Relaxed point defects in SbAu3Pd12 (Im-3m)

Each is one defect in a periodic cell, named by the atoms that it adds and removes. Nearby atoms may have rearranged, and its site needn't be the most stable one. Unless it was free, the lattice is the bulk crystal's, which may come from another functional.

One Pd vacancy (Au12Pd47Sb4), relaxed in r2SCAN:
63
Lattice="-7.9404 -7.9404 0 -7.9404 0 7.9404 15.8808 15.8808 -15.8808" pbc="T T T"
Pd 13.904 13.906 -15.871
Pd 6.018 7.971 -13.909
Pd 9.909 11.888 -13.891
Pd 11.912 13.889 -13.886
Pd 5.953 5.956 -11.913
Au 3.981 7.943 -11.916
Au 7.94 7.973 -11.931
Pd 9.909 9.93 -11.933
Sb 11.902 11.908 -11.913
Pd 9.928 13.882 -11.914
Pd 3.969 5.948 -9.933
Pd 5.965 7.946 -9.92
Pd 7.94 9.92 -9.925
Pd 9.928 11.908 -9.939
Au 0 3.97 -7.939
Pd 1.977 5.966 -7.931
Au 3.957 7.946 -7.934
Sb 7.94 7.941 -7.94
Pd 5.961 9.918 -7.939
Pd 0 1.977 -5.963
Pd 0 5.956 -5.952
Pd 5.961 7.942 -5.963
Pd 1.922 7.971 -5.968
Pd 2 3.967 -5.946
Pd 3.969 5.949 -5.945
Pd 3.95 9.932 -5.949
Pd 5.941 11.907 -5.946
Au 0 0.002 -3.97
Pd -2 1.994 -3.974
Au 0 3.969 -3.971
Pd 1.987 5.956 -3.973
Au 3.959 7.943 -3.976
Pd -5.953 -3.973 -1.985
Pd -3.969 -1.993 -1.993
Pd -1.977 0.009 -1.974
Pd -3.969 1.995 -1.992
Pd 0 1.989 -1.985
Pd -1.987 3.968 -1.985
Pd 0 5.966 -1.974
Pd 1.975 7.946 -1.98
Sb -7.94 -7.926 0.015
Pd -6.018 -5.968 0.031
Au -7.94 -3.991 0.033
Au -3.981 -3.976 0.002
Pd -5.965 -1.98 0.006
Au -3.957 0.006 0.006
Pd -5.961 1.977 0.001
Pd -1.922 1.972 0.031
Au -3.959 3.965 0.002
Pd -1.975 5.961 0.006
Pd -9.909 -3.993 1.99
Pd -7.94 -1.985 1.98
Pd -5.961 0.001 1.977
Pd -3.95 1.991 1.991
Pd -9.909 -5.95 3.948
Au -7.94 -4.002 3.938
Sb -11.902 -3.973 3.968
Pd -9.928 -1.998 3.967
Pd -5.941 1.994 3.967
Pd -11.912 -5.945 5.949
Pd -9.928 -3.973 5.942
Pd -13.904 -7.931 5.966
Pd -7.94 -1.969 5.971

One Au vacancy (Au11Pd48Sb4), relaxed in r2SCAN:
63
Lattice="-7.9404 -7.9404 0 -7.9404 0 7.9404 15.8808 15.8808 -15.8808" pbc="T T T"
Pd 5.973 7.95 -13.901
Pd 9.904 11.911 -13.856
Pd 11.905 13.883 -13.883
Pd 5.946 5.95 -11.911
Au 7.94 7.953 -11.911
Pd 9.904 9.965 -11.911
Sb 11.898 11.911 -11.911
Pd 9.904 13.856 -11.911
Pd 7.94 9.97 -9.97
Pd 9.904 11.911 -9.965
Pd 3.964 5.943 -9.938
Pd 5.973 7.95 -9.92
Au 7.94 11.911 -7.953
Pd 1.967 1.98 -7.95
Au 3.97 3.97 -7.94
Pd 1.967 5.96 -7.95
Au 3.97 7.94 -7.94
Sb 7.94 7.94 -7.94
Pd 5.973 9.92 -7.95
Pd 5.973 13.901 -7.95
Pd -1.967 -0.009 -5.96
Pd 0 1.978 -5.962
Pd 0 5.962 -5.962
Pd 1.967 7.95 -5.96
Pd 1.994 3.97 -5.95
Pd 3.976 5.943 -5.943
Pd 3.964 9.938 -5.943
Pd 5.946 11.911 -5.95
Pd -1.994 1.991 -3.97
Au 0 3.97 -3.97
Pd 1.994 5.95 -3.97
Au 3.97 7.94 -3.97
Pd -5.946 -3.97 -1.991
Pd -3.964 -1.998 -1.998
Pd -1.967 -0.009 -1.98
Pd -3.976 1.998 -1.998
Pd 0 1.978 -1.978
Pd -1.994 3.97 -1.991
Pd 0 5.962 -1.978
Pd 1.967 7.95 -1.98
Pd -5.973 -5.96 0.009
Au -7.94 -3.97 0.012
Au -3.97 -3.97 0
Pd -5.973 -1.98 0.009
Au -3.97 0 0
Sb 0 0 0
Pd -1.967 1.98 0.009
Pd -1.967 5.96 0.009
Pd -7.94 -5.91 2.03
Pd -9.904 -3.97 2.024
Pd -7.94 -2.03 2.03
Pd -5.973 -0.009 1.98
Pd -3.964 1.998 1.998
Pd -9.904 -5.916 3.97
Sb -11.898 -3.97 3.97
Pd -9.904 -2.024 3.97
Au -7.94 -0.012 3.97
Au -3.97 0 3.97
Pd -5.946 1.991 3.97
Pd -11.905 -5.943 5.943
Pd -9.904 -3.97 5.916
Pd -7.94 -2.03 5.91
Pd -5.973 -0.009 5.96

One Sb vacancy (Au12Pd48Sb3), relaxed in r2SCAN:
63
Lattice="-7.9404 -7.9404 0 -7.9404 0 7.9404 15.8808 15.8808 -15.8808" pbc="T T T"
Pd 9.927 11.903 -13.894
Pd 11.918 13.894 -13.894
Pd 5.953 5.953 -11.918
Au 7.94 7.94 -11.928
Pd 9.927 9.927 -11.918
Sb 11.911 11.911 -11.911
Pd 9.927 13.894 -11.903
Pd 3.963 5.953 -9.927
Pd 5.964 7.94 -9.917
Pd 7.94 9.917 -9.917
Pd 9.927 11.918 -9.927
Pd 1.976 1.976 -7.94
Au 3.97 3.97 -7.94
Pd 1.941 6 -7.94
Pd 5.964 5.964 -7.94
Au 3.953 7.94 -7.94
Sb 7.94 7.94 -7.94
Pd 5.964 9.917 -7.94
Au 7.94 11.928 -7.94
Pd 0 1.976 -5.964
Pd 1.987 3.978 -5.953
Pd 0 6 -6
Pd 3.963 5.953 -5.953
Pd 1.941 7.94 -6
Pd 5.964 7.94 -5.964
Pd 3.963 9.927 -5.953
Pd 5.953 11.918 -5.953
Pd -1.987 -1.987 -3.963
Au 0 0 -3.953
Pd -1.987 1.987 -3.963
Pd 1.987 1.987 -3.963
Au 0 3.97 -3.97
Sb 3.97 3.97 -3.97
Pd 1.987 5.953 -3.978
Au 3.97 7.94 -3.97
Pd -3.963 -1.987 -1.987
Pd -3.963 1.987 -1.987
Pd -1.987 3.963 -1.987
Pd 1.987 3.963 -1.987
Pd 0 5.964 -1.976
Pd 1.976 7.94 -1.976
Pd -1.941 0 -1.941
Pd 0 1.941 -1.941
Pd -6 -6 0
Au -3.97 -3.97 0
Pd -5.964 -1.976 0
Pd -1.941 -1.941 0
Au -3.953 0 0
Pd -1.941 1.941 0
Au 0 3.953 0
Pd -7.94 -6 1.941
Pd -1.941 0 1.941
Pd -7.94 -1.976 1.976
Pd -5.964 0 1.976
Pd -3.963 1.987 1.987
Pd -1.987 3.963 1.987
Pd -9.927 -5.953 3.963
Au -7.94 -3.97 3.97
Au -3.97 0 3.97
Pd -11.918 -5.953 5.953
Pd -9.927 -3.963 5.953
Pd -7.94 -1.941 6
Pd -6 0 6
